Relaxed structures: RbNaZnS2

In RbNaZnS2, every Na atom was replaced by Li or Ag. Each began in the structure of RbNaZnS2, and the atoms and the lattice relaxed within its symmetry.

RbNaZnS2 (C2/c), relaxed in BEEF-vdW (VASP):
{"group": "C2/c", "cell": {"a": 8.247, "b": 11.781, "c": 6.569, "beta": 123.86}, "sites": [["Na", "4e", 0, 0.2392, 0.25], ["Rb", "4e", 0, 0.1221, 0.75], ["S", "8f", 0.1823, 0.3926, 0.6284], ["Zn", "4e", 0, 0.4945, 0.75]]}

RbNaZnS2 (C2/c), relaxed in PBEsol+D3(BJ) (SIESTA):
{"group": "C2/c", "cell": {"a": 8.138, "b": 11.187, "c": 6.387, "beta": 124.6}, "sites": [["Na", "4e", 0, 0.237, 0.25], ["Rb", "4e", 0, 0.1261, 0.75], ["S", "8f", 0.1875, 0.3918, 0.6376], ["Zn", "4e", 0, 0.4961, 0.75]]}

RbLiZnS2 (C2/c), relaxed in r2SCAN (our DFT code):
{"group": "C2/c", "cell": {"a": 7.533, "b": 11.176, "c": 6.327, "beta": 123.05}, "sites": [["Li", "4e", 0, 0.2436, 0.25], ["Rb", "4e", 0, 0.1254, 0.75], ["S", "8f", 0.1828, 0.3808, 0.6155], ["Zn", "4e", 0, 0.4956, 0.75]]}

RbLiZnS2 (C2/c), relaxed in PBEsol (our DFT code):
{"group": "C2/c", "cell": {"a": 7.514, "b": 11.006, "c": 6.299, "beta": 123.35}, "sites": [["Li", "4e", 0, 0.2437, 0.25], ["Rb", "4e", 0, 0.1252, 0.75], ["S", "8f", 0.184, 0.3804, 0.6177], ["Zn", "4e", 0, 0.4958, 0.75]]}

RbLiZnS2 (C2/c), relaxed in BEEF-vdW (VASP):
{"group": "C2/c", "cell": {"a": 7.647, "b": 11.247, "c": 6.444, "beta": 123.4}, "sites": [["Li", "4e", 0, 0.2438, 0.25], ["Rb", "4e", 0, 0.1254, 0.75], ["S", "8f", 0.1825, 0.3793, 0.6147], ["Zn", "4e", 0, 0.4947, 0.75]]}

RbLiZnS2 (C2/c), relaxed in PBEsol+D3(BJ) (SIESTA):
{"group": "C2/c", "cell": {"a": 7.344, "b": 10.894, "c": 6.206, "beta": 122.92}, "sites": [["Li", "4e", 0, 0.2462, 0.25], ["Rb", "4e", 0, 0.1259, 0.75], ["S", "8f", 0.1885, 0.3784, 0.6207], ["Zn", "4e", 0, 0.4969, 0.75]]}

RbAgZnS2 (C2/c), relaxed in PBEsol (our DFT code):
{"group": "C2/c", "cell": {"a": 7.829, "b": 10.852, "c": 6.474, "beta": 122.7}, "sites": [["Ag", "4e", 0, 0.2387, 0.25], ["Rb", "4e", 0, 0.1271, 0.75], ["S", "8f", 0.1851, 0.3875, 0.6244], ["Zn", "4e", 0, 0.4984, 0.75]]}

RbAgZnS2 (C2/c), relaxed in BEEF-vdW (VASP):
{"group": "C2/c", "cell": {"a": 8.068, "b": 11.312, "c": 6.613, "beta": 122.68}, "sites": [["Ag", "4e", 0, 0.2368, 0.25], ["Rb", "4e", 0, 0.127, 0.75], ["S", "8f", 0.183, 0.3899, 0.6228], ["Zn", "4e", 0, 0.4975, 0.75]]}

RbAgZnS2 (C2/c), relaxed in PBEsol+D3(BJ) (SIESTA):
{"group": "C2/c", "cell": {"a": 7.764, "b": 10.768, "c": 6.395, "beta": 123.02}, "sites": [["Ag", "4e", 0, 0.2439, 0.25], ["Rb", "4e", 0, 0.1291, 0.75], ["S", "8f", 0.1921, 0.3884, 0.6334], ["Zn", "4e", 0, 0.4988, 0.75]]}

RbAgZnS2 (C2/c), held on the lattice of RbNaZnS2, relaxed in r2SCAN (our DFT code):
{"group": "C2/c", "cell": {"a": 8.076, "b": 11.723, "c": 6.422, "beta": 123.37}, "sites": [["Ag", "4e", 0, 0.2354, 0.25], ["Rb", "4e", 0, 0.1235, 0.75], ["S", "8f", 0.1806, 0.3895, 0.6194], ["Zn", "4e", 0, 0.4956, 0.75]]}

RbAgZnS2 (C2/c), held on the lattice of RbNaZnS2, relaxed in PBEsol (our DFT code):
{"group": "C2/c", "cell": {"a": 8.103, "b": 11.593, "c": 6.42, "beta": 124.12}, "sites": [["Ag", "4e", 0, 0.2346, 0.25], ["Rb", "4e", 0, 0.1222, 0.75], ["S", "8f", 0.1802, 0.3877, 0.6183], ["Zn", "4e", 0, 0.4944, 0.75]]}

RbAgZnS2 (C2/c), held on the lattice of RbNaZnS2, relaxed in BEEF-vdW (VASP):
{"group": "C2/c", "cell": {"a": 8.249, "b": 11.776, "c": 6.571, "beta": 123.87}, "sites": [["Ag", "4e", 0, 0.236, 0.25], ["Rb", "4e", 0, 0.1241, 0.75], ["S", "8f", 0.1808, 0.3904, 0.6213], ["Zn", "4e", 0, 0.495, 0.75]]}

RbAgZnS2 (C2/c), held on the lattice of RbNaZnS2, relaxed in PBEsol+D3(BJ) (SIESTA):
{"group": "C2/c", "cell": {"a": 8.135, "b": 11.191, "c": 6.386, "beta": 124.59}, "sites": [["Ag", "4e", 0, 0.2372, 0.25], ["Rb", "4e", 0, 0.1249, 0.75], ["S", "8f", 0.1869, 0.3873, 0.6308], ["Zn", "4e", 0, 0.4965, 0.75]]}
